Relaxed point defects in Cd2ZnTe2Se (Cmc21)

Each is one defect in a periodic cell, named by the atoms that it adds and removes. Nearby atoms may have rearranged, and its site needn't be the most stable one. Unless it was free, the lattice is the bulk crystal's, which may come from another functional.

Bi in place of one Cd atom (BiCd15Se8Te16Zn8, charge -1), loosely relaxed in r2SCAN:
48
Lattice="0 -7.6351 7.1929 0 -7.6351 -7.1929 13.3717 0 0" pbc="T T T"
Cd 2.066 -9.049 -3.799
Zn 6.668 -8.767 -3.731
Zn 13.248 -4.957 -3.687
Cd 11.202 -8.99 -3.551
Cd 4.555 -5.203 -3.567
Cd 8.762 -5.193 -3.601
Te 2.036 -6.314 -2.904
Te 4.553 -10.073 -2.811
Te 8.729 -10.116 -2.76
Se 13.367 -10.364 -2.737
Te 11.194 -6.308 -2.721
Se 6.667 -6.56 -2.629
Zn 0.901 -10.816 -0.51
Zn 6.713 -14.219 -0.142
Bi 2.011 -13.2 -0.09
Zn 6.701 -6.543 -0.148
Cd 2.044 -6.266 -0.063
Zn 0.045 -2.832 -0.125
Cd 11.246 -14.037 0.045
Cd 4.659 -9.933 0.033
Cd 4.571 -2.566 0.039
Cd 8.781 -2.435 0.011
Cd 8.932 -10.093 0.095
Cd 11.106 -6.394 0.116
Te 2.103 -1.475 0.636
Te 11.427 -9.046 0.713
Te 8.768 -12.863 0.77
Te 4.812 -12.659 0.805
Te 2.141 -8.946 0.839
Te 4.582 -5.277 0.768
Te 8.701 -5.128 0.826
Te 11.301 -1.459 0.814
Se 13.277 -5.026 0.925
Se 6.805 -8.711 0.984
Se 6.649 -1.131 0.97
Se 12.863 -12.304 1.138
Zn 0.004 -4.926 3.38
Cd 11.251 -8.987 3.485
Zn 6.69 -8.751 3.456
Cd 4.602 -5.151 3.598
Cd 2.063 -9.131 3.692
Cd 8.799 -5.197 3.657
Te 2.1 -6.344 4.239
Te 4.62 -10.119 4.389
Te 8.772 -10.097 4.376
Te 11.304 -6.292 4.399
Se 13.29 -10.387 4.595
Se 6.669 -6.557 4.572

Bi in place of one Cd atom (BiCd15Se8Te16Zn8, charge +1), relaxed in HSE06:
48
Lattice="0 -7.6351 7.1929 0 -7.6351 -7.1929 13.3717 0 0" pbc="T T T"
Zn 6.691 -8.766 -3.774
Zn 13.306 -4.911 -3.718
Cd 2.097 -8.991 -3.56
Cd 11.247 -8.982 -3.565
Cd 8.775 -5.174 -3.573
Cd 4.591 -5.182 -3.541
Te 2.072 -6.26 -2.869
Te 4.584 -10.085 -2.824
Te 8.769 -10.097 -2.822
Te 11.25 -6.273 -2.79
Se 13.366 -10.346 -2.664
Se 6.678 -6.551 -2.66
Zn 6.739 -14.158 -0.206
Zn 13.326 -10.254 -0.194
Zn 6.684 -6.5 -0.179
Zn 13.324 -2.701 -0.173
Cd 11.149 -13.936 0.005
Cd 8.787 -10.071 -0.004
Cd 4.578 -10.011 -0.013
Cd 2.075 -6.274 -0.021
Cd 11.235 -6.237 0.033
Cd 4.709 -2.527 -0.025
Cd 8.794 -2.453 0.002
Bi 2.048 -13.893 0.11
Te 8.736 -12.775 0.795
Te 4.718 -12.745 0.794
Te 2.075 -8.989 0.777
Te 11.253 -8.95 0.781
Te 4.567 -5.211 0.78
Te 8.749 -5.152 0.78
Te 2.161 -1.529 0.78
Te 11.277 -1.357 0.802
Se 6.685 -8.718 0.931
Se 6.699 -1.08 0.935
Se 13.116 -12.422 0.997
Se 13.37 -4.911 0.955
Zn 6.697 -8.776 3.404
Zn 13.337 -4.928 3.44
Cd 2.099 -9.065 3.597
Cd 11.245 -8.985 3.598
Cd 8.795 -5.17 3.598
Cd 4.668 -5.145 3.595
Te 2.136 -6.292 4.327
Te 4.597 -10.094 4.36
Te 8.774 -10.094 4.375
Te 11.274 -6.274 4.385
Se 6.703 -6.557 4.524
Se 13.35 -10.327 4.554

Bi in place of one Cd atom (BiCd15Se8Te16Zn8, atomic moments summing to 0.6 μB), relaxed in HSE06:
48
Lattice="0 -7.6351 7.1929 0 -7.6351 -7.1929 13.3717 0 0" pbc="T T T"
Zn 6.688 -8.805 -3.78
Cd 2.091 -9.044 -3.689
Zn 13.323 -4.942 -3.687
Cd 11.267 -9.046 -3.566
Cd 8.793 -5.222 -3.583
Cd 4.578 -5.228 -3.504
Te 4.579 -10.121 -2.829
Te 8.775 -10.136 -2.808
Te 2.07 -6.324 -2.844
Te 11.258 -6.334 -2.779
Se 0.015 -10.4 -2.663
Se 6.698 -6.592 -2.653
Zn 6.749 -14.22 -0.173
Zn 13.337 -10.287 -0.185
Zn 6.699 -6.511 -0.177
Bi 2.077 -13.238 -0.133
Zn 0.058 -2.719 -0.124
Cd 11.188 -14.033 0.019
Cd 4.655 -10.064 -0.011
Cd 8.821 -10.119 0.018
Cd 2.095 -6.338 -0.002
Cd 11.235 -6.252 0.035
Cd 4.523 -2.489 0.041
Cd 8.786 -2.486 0.001
Te 2.095 -1.298 0.712
Te 8.776 -12.837 0.789
Te 2.118 -9.067 0.776
Te 11.264 -8.947 0.788
Te 4.584 -5.222 0.75
Te 8.76 -5.177 0.804
Te 11.279 -1.442 0.806
Te 4.841 -12.739 0.864
Se 6.735 -8.723 0.939
Se 0.008 -4.96 0.935
Se 6.676 -1.152 0.933
Se 12.98 -12.398 1.07
Zn 6.699 -8.799 3.412
Zn 0.002 -4.976 3.407
Cd 2.126 -9.148 3.604
Cd 11.276 -9.033 3.604
Cd 4.657 -5.185 3.567
Cd 8.815 -5.217 3.629
Te 2.146 -6.372 4.193
Te 4.626 -10.139 4.396
Te 8.788 -10.135 4.368
Te 11.301 -6.321 4.392
Se 6.705 -6.586 4.544
Se 13.364 -10.37 4.585

Bi in place of one Cd atom (BiCd15Se8Te16Zn8, charge -1), loosely relaxed in HSE06:
48
Lattice="0 -7.6351 7.1929 0 -7.6351 -7.1929 13.3717 0 0" pbc="T T T"
Cd 2.077 -9.06 -3.794
Zn 6.669 -8.805 -3.76
Zn 13.269 -4.977 -3.727
Cd 4.551 -5.212 -3.565
Cd 8.767 -5.198 -3.595
Cd 11.194 -8.999 -3.536
Te 2.049 -6.333 -2.893
Se 13.368 -10.377 -2.767
Te 4.544 -10.087 -2.791
Te 8.742 -10.13 -2.757
Se 6.666 -6.572 -2.656
Te 11.201 -6.309 -2.721
Se 13.295 -2.765 -2.588
Zn 0.926 -10.809 -0.55
Zn 6.707 -14.175 -0.162
Zn 6.701 -6.503 -0.172
Bi 2.007 -13.222 -0.073
Cd 2.046 -6.264 -0.052
Zn 0.03 -2.791 -0.1
Cd 4.657 -9.926 0.04
Cd 4.565 -2.546 0.046
Cd 8.786 -2.424 0.011
Cd 11.228 -14.029 0.056
Cd 8.931 -10.085 0.095
Cd 11.105 -6.385 0.129
Te 2.106 -1.426 0.634
Te 11.422 -9.054 0.735
Te 8.762 -12.839 0.783
Te 4.813 -12.63 0.815
Te 2.152 -8.953 0.846
Te 4.576 -5.259 0.779
Te 8.71 -5.113 0.837
Te 11.278 -1.438 0.836
Se 13.277 -5.022 0.923
Se 6.655 -1.114 0.946
Se 6.803 -8.697 0.957
Se 12.859 -12.293 1.104
Zn 6.692 -8.784 3.425
Zn 13.36 -4.973 3.384
Cd 11.248 -9 3.505
Cd 4.603 -5.159 3.611
Cd 2.066 -9.142 3.699
Cd 8.806 -5.205 3.664
Te 2.105 -6.349 4.254
Te 4.61 -10.133 4.397
Te 8.78 -10.11 4.38
Te 11.283 -6.316 4.418
Se 6.676 -6.567 4.549
